Relaxed structures: I4/mmm In(101) on I4/mcm Nb5Ge3(101)

12 cells of In(101) on 2 of Nb5Ge3(101), with [11-1] along [010]; the film is strained by +2.0% and −0.8% in the plane and −0.7% along its normal. The learned potential PET-MAD placed the film on the substrate, for up to three pairs of terminations. DFT then relaxed up to 6 Å on each side of the interface, with the rest of the substrate held and the rest of the film rigid, and the same atoms of each slab alone.

The interface (Ge36In60Nb60), relaxed in r2SCAN+rVV10:
156
Lattice="-6.7682 7.5797 0 -8.4885 -7.5797 0 0 0 38.4" pbc="T T F"
Ge -7.611 -4.575 6.607
Ge -6.751 3.004 6.607
Ge -11.478 -3.338 6.809
Ge -3.849 -3.338 6.809
Nb -8.044 -7.163 6.868
Nb -7.184 0.417 6.868
Nb -8.957 -2.252 6.954
Nb -8.096 5.327 6.954
Nb -12.051 1.926 7.188
Nb -4.422 1.926 7.188
Ge -9.916 0.264 7.362
Ge -2.287 0.264 7.362
Nb -6.306 -2.516 7.739
Nb -5.446 5.063 7.739
Nb -9.787 -4.966 8.23
Nb -8.927 2.614 8.23
Ge -12.987 -0.217 8.791
Ge -5.359 -0.217 8.791
Nb -10.813 -1.802 9.024
Nb -3.185 -1.802 9.024
Nb -7.988 -0.312 9.13
Nb -0.36 -0.312 9.13
Ge -4.578 -4.073 9.165
Ge -3.718 3.506 9.165
Nb -7.04 -5.264 9.321
Nb -6.18 2.316 9.321
Ge -8.463 -3.002 9.594
Ge -7.602 4.577 9.594
Nb -10.834 0.959 9.916
Nb -3.206 0.959 9.916
Nb -6.047 -2.366 10.655
Nb -5.187 5.213 10.655
Ge -9.3 -6.034 11.058
Ge -8.44 1.545 11.058
Nb -10.648 -3.734 11.315
Nb -9.788 3.845 11.315
Nb -8.864 -1.088 11.436
Nb -1.236 -1.088 11.436
Ge -12.23 2.689 11.452
Ge -4.602 2.689 11.452
Nb -13.667 0.386 11.571
Nb -6.038 0.386 11.571
Ge -11.531 -1.232 11.831
Ge -3.903 -1.232 11.831
Nb -7.925 -4.05 12.241
Nb -7.065 3.53 12.241
Nb -10.659 1.079 12.935
Nb -3.031 1.079 12.935
Ge -7.053 -1.74 13.344
Ge -6.193 5.84 13.344
Nb -4.918 -3.358 13.604
Nb -4.058 4.222 13.604
Ge -6.338 -5.66 13.731
Nb -9.722 -1.87 13.731
Nb -2.094 -1.87 13.731
Ge -5.478 1.92 13.731
Nb -8.786 -6.811 13.859
Nb -7.926 0.768 13.859
Ge -10.149 -4.5 14.124
Ge -9.288 3.092 14.119
Nb -12.54 -0.609 14.521
Nb -4.914 -0.606 14.533
Nb -7.736 -3.907 15.201
Nb -6.871 3.674 15.198
Ge -10.152 -0.02 15.634
Ge -2.518 -0.013 15.635
Nb -11.506 2.325 15.823
Nb -3.866 2.336 15.846
Nb -10.622 -2.643 16.05
Ge -13.97 1.109 16.015
Ge -6.331 1.126 16.046
Nb -2.988 -2.642 16.073
Nb -7.744 -1.136 16.151
Nb -6.901 6.435 16.174
Ge -5.616 -2.771 16.446
Ge -4.777 4.802 16.441
Nb -8.745 1.968 16.744
Nb -9.608 -5.615 16.798
Nb -12.369 -0.467 17.477
Nb -4.712 -0.445 17.467
Ge -8.765 -3.264 17.763
Ge -7.873 4.319 17.773
Nb -6.635 -4.917 18.041
Nb -5.756 2.643 18.123
Nb -11.487 -3.37 18.43
Nb -9.533 -0.691 18.395
Nb -1.916 -0.731 18.43
Nb -3.872 -3.419 18.505
Ge -14.723 0.329 18.491
Ge -10.992 1.564 18.504
Ge -3.282 1.591 18.494
Ge -7.059 0.304 18.576
Nb -6.694 -2.267 19.076
Nb -5.776 5.327 19.096
Nb -8.59 2.229 19.436
Nb -9.339 -5.34 19.663
In -4.327 -1.204 20.322
In -11.903 -1.053 20.381
In -9.335 -2.618 20.613
In -8.402 4.961 20.753
In -6.754 -4.735 21.024
In -3.766 3.408 21.026
In -14.799 -0.245 21.331
In -6.472 2.668 21.253
In -9.234 0.259 21.445
In -2.513 0.618 21.416
In -10.692 3.049 21.413
In -6.724 -1.46 22.009
In -9.26 -4.748 22.894
In -11.955 -1.432 23.391
In -6.278 4.681 23.683
In -4.411 -0.33 23.807
In -7.045 1.325 23.818
In -9.454 4.596 23.823
In -13.445 1.109 23.94
In -5.9 -3.526 23.958
In -9.052 -1.931 24.009
In -1.166 -0.112 24.044
In -3.659 2.828 24.034
In -10.17 1.428 24.096
In -8.407 -6.047 26.583
In -10.663 -3.52 26.583
In -7.413 -2.889 26.583
In -4.163 -2.257 26.583
In -12.919 -0.994 26.583
In -9.669 -0.362 26.583
In -6.419 0.27 26.583
In -3.169 0.901 26.583
In -11.925 2.164 26.583
In -8.675 2.796 26.583
In -5.425 3.428 26.583
In -7.681 5.954 26.583
In -10.241 -5.395 29.189
In -6.991 -4.764 29.189
In -12.497 -2.869 29.189
In -9.247 -2.237 29.189
In -5.997 -1.606 29.189
In -2.747 -0.974 29.189
In -14.753 -0.342 29.189
In -11.503 0.289 29.189
In -8.253 0.921 29.189
In -5.003 1.553 29.189
In -10.509 3.448 29.189
In -7.259 4.079 29.189
In -8.831 -4.11 31.882
In -5.581 -3.479 31.882
In -11.087 -1.584 31.882
In -7.837 -0.952 31.882
In -4.587 -0.32 31.882
In -1.337 0.311 31.882
In -13.343 0.943 31.882
In -10.093 1.575 31.882
In -6.843 2.206 31.882
In -3.593 2.838 31.882
In -9.099 4.733 31.882
In -5.849 5.364 31.882

The strained slab of I4/mmm In(101) alone (In60), relaxed in r2SCAN+rVV10:
60
Lattice="-6.7682 7.5797 0 -8.4885 -7.5797 0 0 0 24" pbc="T T F"
In -7.128 -5.065 6.697
In -9.376 -2.537 6.693
In -6.127 -1.909 6.693
In -2.879 -1.275 6.688
In -11.64 -0.016 6.686
In -8.393 0.623 6.695
In -5.145 1.248 6.688
In -1.892 1.883 6.691
In -10.644 3.143 6.693
In -7.393 3.781 6.691
In -4.138 4.403 6.686
In -6.398 6.937 6.688
In -9.048 -4.479 9.392
In -5.793 -3.843 9.394
In -11.294 -1.947 9.391
In -8.042 -1.322 9.392
In -4.792 -0.684 9.392
In -1.546 -0.058 9.391
In -13.556 0.577 9.392
In -10.307 1.208 9.394
In -7.059 1.838 9.392
In -3.809 2.474 9.391
In -9.309 4.365 9.392
In -6.055 4.997 9.39
In -8.543 -6.284 11.991
In -10.8 -3.758 11.991
In -7.549 -3.126 11.991
In -4.299 -2.494 11.991
In -13.056 -1.231 11.991
In -9.806 -0.599 11.991
In -6.555 0.032 11.991
In -3.305 0.664 11.991
In -12.062 1.927 11.991
In -8.811 2.559 11.991
In -5.561 3.19 11.991
In -7.817 5.717 11.991
In -7.127 -5.001 14.597
In -9.383 -2.474 14.597
In -6.133 -1.843 14.597
In -2.883 -1.211 14.597
In -11.64 0.052 14.597
In -8.389 0.684 14.597
In -5.139 1.315 14.597
In -1.889 1.947 14.597
In -10.645 3.21 14.597
In -7.395 3.842 14.597
In -4.145 4.474 14.597
In -6.401 7 14.597
In -8.967 -4.348 17.29
In -5.717 -3.716 17.29
In -11.224 -1.821 17.29
In -7.973 -1.189 17.29
In -4.723 -0.558 17.29
In -1.473 0.074 17.29
In -13.48 0.706 17.29
In -10.229 1.337 17.29
In -6.979 1.969 17.29
In -3.729 2.601 17.29
In -9.235 4.495 17.29
In -5.985 5.127 17.29

The interface (Ge36In60Nb60), relaxed in r2SCAN+rVV10:
156
Lattice="-6.7682 7.5797 0 -8.4885 -7.5797 0 0 0 38.4" pbc="T T F"
Nb -12.063 -0.847 6.599
Nb -4.435 -0.847 6.599
Ge -11.466 -3.402 6.814
Ge -3.838 -3.402 6.814
Ge -7.657 -4.516 6.858
Nb -14.583 0.431 6.948
Nb -6.955 0.431 6.948
Ge -6.796 3.063 6.858
Nb -9.069 -2.197 7.095
Nb -8.209 5.383 7.095
Ge -9.816 0.34 7.334
Ge -2.188 0.34 7.334
Nb -12.068 1.901 7.36
Nb -4.44 1.901 7.36
Nb -6.239 -2.51 7.903
Nb -5.379 5.07 7.903
Nb -9.852 -4.927 8.437
Nb -8.992 2.652 8.437
Ge -13.028 -0.2 9.047
Ge -5.4 -0.2 9.047
Nb -10.851 -1.801 9.114
Nb -3.223 -1.801 9.114
Nb -8.025 -0.319 9.238
Nb -0.397 -0.319 9.238
Ge -4.607 -4.072 9.331
Ge -3.746 3.507 9.331
Nb -7.09 -5.264 9.511
Nb -6.23 2.315 9.511
Ge -8.476 -2.975 9.746
Ge -7.616 4.604 9.746
Nb -10.834 0.957 10.067
Nb -3.206 0.957 10.067
Nb -6.057 -2.365 10.835
Nb -5.197 5.215 10.835
Ge -9.309 -6.047 11.206
Ge -8.449 1.533 11.206
Nb -10.659 -3.74 11.479
Nb -9.799 3.84 11.479
Ge -5.478 -4.892 11.607
Nb -8.862 -1.102 11.607
Nb -1.234 -1.102 11.607
Ge -4.618 2.688 11.607
Nb -13.667 0.386 11.734
Nb -6.038 0.386 11.734
Ge -11.531 -1.232 11.994
Ge -3.903 -1.232 11.994
Nb -7.925 -4.05 12.403
Nb -7.065 3.53 12.403
Nb -10.659 1.079 13.097
Nb -3.031 1.079 13.097
Ge -7.053 -1.74 13.507
Ge -6.193 5.84 13.507
Nb -4.918 -3.358 13.767
Nb -4.058 4.222 13.767
Ge -6.338 -5.66 13.894
Nb -9.722 -1.87 13.894
Nb -2.094 -1.87 13.894
Ge -5.478 1.92 13.894
Nb -8.783 -6.805 14.03
Nb -7.926 0.788 13.992
Ge -10.149 -4.497 14.287
Ge -9.293 3.092 14.307
Nb -12.537 -0.606 14.704
Nb -4.906 -0.6 14.662
Nb -7.734 -3.915 15.349
Nb -6.869 3.688 15.362
Ge -10.137 0.018 15.781
Ge -2.522 -0.007 15.775
Nb -11.513 2.336 16.028
Nb -3.872 2.347 16.003
Nb -10.595 -2.627 16.228
Ge -13.952 1.113 16.212
Ge -6.334 1.138 16.166
Nb -2.973 -2.646 16.278
Nb -7.75 -1.132 16.283
Nb -6.904 6.44 16.318
Ge -5.607 -2.759 16.561
Ge -4.746 4.843 16.586
Nb -9.619 -5.606 16.965
Nb -8.725 2.002 16.958
Nb -4.761 -0.425 17.609
Nb -12.397 -0.452 17.755
Ge -8.689 -3.315 17.871
Ge -7.834 4.308 17.959
Nb -5.691 2.717 18.208
Nb -6.547 -4.925 18.287
Nb -9.451 -0.839 18.494
Nb -1.983 -0.799 18.519
Ge -8.133 -7.161 18.628
Nb -11.473 -3.419 18.578
Ge -7.142 0.526 18.645
Ge -10.838 1.534 18.572
Ge -3.312 1.559 18.611
Nb -3.991 -3.387 18.709
Nb -6.676 -2.049 19.049
Nb -5.778 5.467 19.238
In -4.364 -0.927 20.537
In -11.453 -1.337 20.615
In -8.997 -3.34 20.671
In -13.232 0.887 20.792
In -1.518 1.372 20.821
In -8.598 4.915 20.786
In -6.881 2.419 20.978
In -4.227 3.422 21.027
In -5.811 -3.82 21.113
In -9.855 2.212 21.104
In -8.129 -0.436 21.256
In -6.334 6.187 22.047
In -4.435 -0.084 23.337
In -10.661 -1.265 23.525
In -8.613 -3.897 23.738
In -3.162 2.743 23.681
In -9.173 5.111 23.81
In -5.404 -3.335 23.943
In -1.086 0.501 23.886
In -13.164 1.147 23.865
In -7.407 -0.906 24.035
In -9.808 1.734 24.025
In -6.488 2.268 23.962
In -4.973 5.14 24.284
In -9.49 -5.536 26.608
In -6.24 -4.904 26.608
In -11.746 -3.009 26.608
In -8.496 -2.378 26.608
In -5.245 -1.746 26.608
In -1.995 -1.114 26.608
In -14.002 -0.483 26.608
In -10.752 0.149 26.608
In -7.502 0.781 26.608
In -4.251 1.412 26.608
In -9.758 3.307 26.608
In -6.508 3.939 26.608
In -7.656 -6.187 29.213
In -9.912 -3.661 29.213
In -6.662 -3.029 29.213
In -3.411 -2.397 29.213
In -12.168 -1.134 29.213
In -8.918 -0.503 29.213
In -5.668 0.129 29.213
In -2.417 0.761 29.213
In -11.174 2.024 29.213
In -7.924 2.656 29.213
In -4.673 3.287 29.213
In -6.929 5.814 29.213
In -8.072 -4.314 31.907
In -4.822 -3.683 31.907
In -10.328 -1.788 31.907
In -7.078 -1.156 31.907
In -3.827 -0.524 31.907
In -0.577 0.107 31.907
In -12.584 0.739 31.907
In -9.334 1.371 31.907
In -6.083 2.002 31.907
In -2.833 2.634 31.907
In -8.34 4.529 31.907
In -5.09 5.16 31.907

The interface (Ge36In60Nb60), relaxed in r2SCAN+rVV10:
156
Lattice="-6.7682 7.5797 0 -8.4885 -7.5797 0 0 0 40.32" pbc="T T F"
Nb -9.974 -5.21 7.365
Nb -9.114 2.37 7.365
Nb -12.062 -0.783 8.027
Nb -4.434 -0.783 8.027
Ge -11.51 -3.319 8.109
Ge -3.881 -3.319 8.109
Ge -7.578 -4.507 8.156
Ge -6.718 3.072 8.156
Nb -14.622 0.473 8.435
Nb -6.994 0.473 8.435
Nb -9.032 -2.282 8.545
Nb -8.172 5.298 8.545
Nb -11.982 1.92 8.8
Nb -4.354 1.92 8.8
Ge -9.773 0.276 8.859
Ge -2.144 0.276 8.859
Nb -6.218 -2.502 9.354
Nb -5.357 5.077 9.354
Nb -9.828 -4.914 9.957
Nb -8.968 2.666 9.957
Ge -13.003 -0.195 10.503
Ge -5.375 -0.195 10.503
Nb -10.843 -1.835 10.594
Nb -3.214 -1.835 10.594
Ge -4.602 -4.079 10.791
Nb -8.002 -0.326 10.759
Nb -0.373 -0.326 10.759
Ge -3.742 3.501 10.791
Nb -7.069 -5.258 10.95
Nb -6.209 2.322 10.95
Ge -8.436 -2.963 11.22
Ge -7.576 4.616 11.22
Nb -10.824 0.94 11.562
Nb -3.196 0.94 11.562
Nb -6.04 -2.358 12.31
Nb -5.18 5.221 12.31
Ge -9.292 -6.044 12.692
Ge -8.432 1.535 12.692
Nb -10.659 -3.74 12.951
Nb -9.799 3.84 12.951
Ge -5.478 -4.892 13.079
Nb -8.862 -1.102 13.079
Nb -1.234 -1.102 13.079
Ge -4.618 2.688 13.079
Nb -13.667 0.386 13.206
Nb -6.038 0.386 13.206
Ge -11.531 -1.232 13.466
Ge -3.903 -1.232 13.466
Nb -7.925 -4.05 13.875
Nb -7.065 3.53 13.875
Nb -10.659 1.079 14.569
Nb -3.031 1.079 14.569
Ge -7.053 -1.74 14.979
Ge -6.193 5.84 14.979
Nb -4.915 -3.358 15.226
Nb -4.055 4.221 15.227
Ge -6.351 -5.669 15.368
Nb -9.734 -1.869 15.396
Nb -2.104 -1.867 15.395
Ge -5.493 1.91 15.365
Nb -8.804 -6.813 15.49
Nb -7.945 0.766 15.49
Ge -10.162 -4.494 15.77
Ge -9.305 3.084 15.772
Nb -12.537 -0.612 16.166
Nb -4.908 -0.608 16.166
Nb -7.751 -3.905 16.846
Nb -6.895 3.68 16.836
Ge -10.166 -0.007 17.278
Ge -2.536 -0.002 17.287
Nb -11.541 2.324 17.52
Nb -3.919 2.326 17.513
Nb -10.627 -2.661 17.735
Nb -2.989 -2.654 17.732
Ge -13.986 1.122 17.658
Ge -6.361 1.126 17.659
Nb -7.772 -1.136 17.776
Nb -6.911 6.447 17.778
Ge -5.623 -2.75 17.977
Ge -4.773 4.832 17.973
Nb -9.625 -5.586 18.407
Nb -8.767 1.983 18.407
Nb -12.402 -0.455 19.085
Nb -4.77 -0.448 19.078
Ge -8.733 -3.346 19.44
Ge -7.845 4.238 19.41
Nb -6.551 -4.968 19.737
Nb -5.682 2.607 19.751
Nb -9.577 -0.859 19.993
Nb -1.927 -0.85 20.027
Ge -8.101 -7.101 20.11
Nb -11.655 -3.378 20.108
Nb -3.966 -3.374 20.094
Ge -7.236 0.446 20.088
Ge -10.835 1.521 20.05
Ge -3.209 1.525 20.063
In -6.646 -2.205 20.941
In -5.816 5.431 20.971
In -11.723 -0.784 22.022
In -4.169 -0.791 22.012
In -9.743 -3.265 22.342
In -8.745 4.536 22.285
In -7.705 -5.331 22.529
In -7.059 2.136 22.467
In -11.598 2.921 22.498
In -4.167 2.995 22.585
In -1.252 0.091 22.705
In -8.626 -0.415 22.762
In -6.149 -1.129 24.3
In -13.104 -2.175 24.544
In -11.857 0.791 24.66
In -7.572 4.664 25.04
In -3.155 -0.561 25.091
In -2.322 2.54 25.071
In -8.136 -7.14 25.156
In -7.286 -3.897 25.157
In -4.095 -3.55 25.178
In -9.966 -1.937 25.209
In -8.819 1.424 25.167
In -5.609 1.816 25.205
In -9.145 -5.694 27.753
In -5.895 -5.062 27.753
In -11.401 -3.167 27.753
In -8.151 -2.536 27.753
In -4.9 -1.904 27.753
In -1.65 -1.272 27.753
In -13.657 -0.641 27.753
In -10.407 -0.009 27.753
In -7.157 0.622 27.753
In -3.906 1.254 27.753
In -9.413 3.149 27.753
In -6.162 3.781 27.753
In -7.311 -6.346 30.358
In -9.567 -3.819 30.358
In -6.317 -3.187 30.358
In -3.066 -2.556 30.358
In -11.823 -1.292 30.358
In -8.573 -0.661 30.358
In -5.322 -0.029 30.358
In -2.072 0.603 30.358
In -10.829 1.866 30.358
In -7.579 2.497 30.358
In -4.328 3.129 30.358
In -6.584 5.656 30.358
In -7.727 -4.472 33.051
In -4.476 -3.841 33.051
In -9.983 -1.946 33.051
In -6.733 -1.314 33.051
In -3.482 -0.683 33.051
In -0.232 -0.051 33.051
In -12.239 0.581 33.051
In -8.989 1.212 33.051
In -5.739 1.844 33.051
In -2.488 2.476 33.051
In -7.995 4.371 33.051
In -4.744 5.002 33.051
